Relaxed crystal structures

Cu2AlO4 (P2/m), relaxed in r2SCAN+U:
{"group": "P2/m", "cell": {"a": 5.273, "b": 2.728, "c": 5.686, "beta": 88.81}, "sites": [["Al", "1a", 0, 0, 0], ["Cu", "1d", 0.5, 0, 0], ["Cu", "1f", 0, 0.5, 0.5], ["O", "2n", 0.2424, 0.5, -0.067], ["O", "2m", 0.1188, 0, 0.3136]]}

KCuO2 (I41/amd), relaxed in r2SCAN+U:
{"group": "I4_1/amd", "origin": 2, "cell": {"a": 5.263, "c": 22.456}, "sites": [["Cu", "8e", 0, 0.25, 0.0004], ["K", "8e", 0, 0.25, 0.1566], ["O", "16h", 0, -0.0013, 0.0554]]}

CsCuO2 (I41/amd), relaxed in r2SCAN+U:
{"group": "I4_1/amd", "origin": 2, "cell": {"a": 5.392, "c": 24.397}, "sites": [["Cu", "8e", 0, 0.25, 0.0006], ["Cs", "8e", 0, 0.25, 0.1583], ["O", "16h", 0, -0.0019, 0.0502]]}
